Relaxed crystal structures

Sc3SbSe2 (C2/c), relaxed in r2SCAN+rVV10:
{"group": "C2/c", "cell": {"a": 6.847, "b": 11.852, "c": 6.834, "beta": 109.35}, "sites": [["Sc", "4c", 0.25, 0.25, 0], ["Sc", "8f", 0.2331, 0.0889, 0.4961], ["Sb", "4e", 0, 0.5791, 0.25], ["Se", "4e", 0, 0.2539, 0.25], ["Se", "4e", 0, 0.9161, 0.25]]}

Sc7Si2Te2 (Imm2), relaxed in r2SCAN+rVV10:
{"group": "Imm2", "cell": {"a": 3.997, "b": 13.793, "c": 8.767}, "sites": [["Sc", "2a", 0, 0, 0], ["Sc", "4d", 0, 0.1311, 0.4029], ["Sc", "4d", 0, 0.3162, 0.6146], ["Sc", "4d", 0, 0.3477, 0.243], ["Si", "4d", 0, 0.2338, 0.9236], ["Te", "2a", 0, 0, 0.6606], ["Te", "2b", 0, 0.5, 0.7613]]}

Sc5As4Te (Immm), relaxed in r2SCAN+rVV10:
{"group": "Immm", "cell": {"a": 3.904, "b": 5.548, "c": 19.621}, "sites": [["Sc", "2a", 0, 0, 0], ["Sc", "4i", 0, 0, 0.1983], ["Sc", "4i", 0, 0, 0.3874], ["As", "4j", 0.5, 0, 0.0996], ["As", "4j", 0.5, 0, 0.2962], ["Te", "2d", 0.5, 0, 0.5]]}
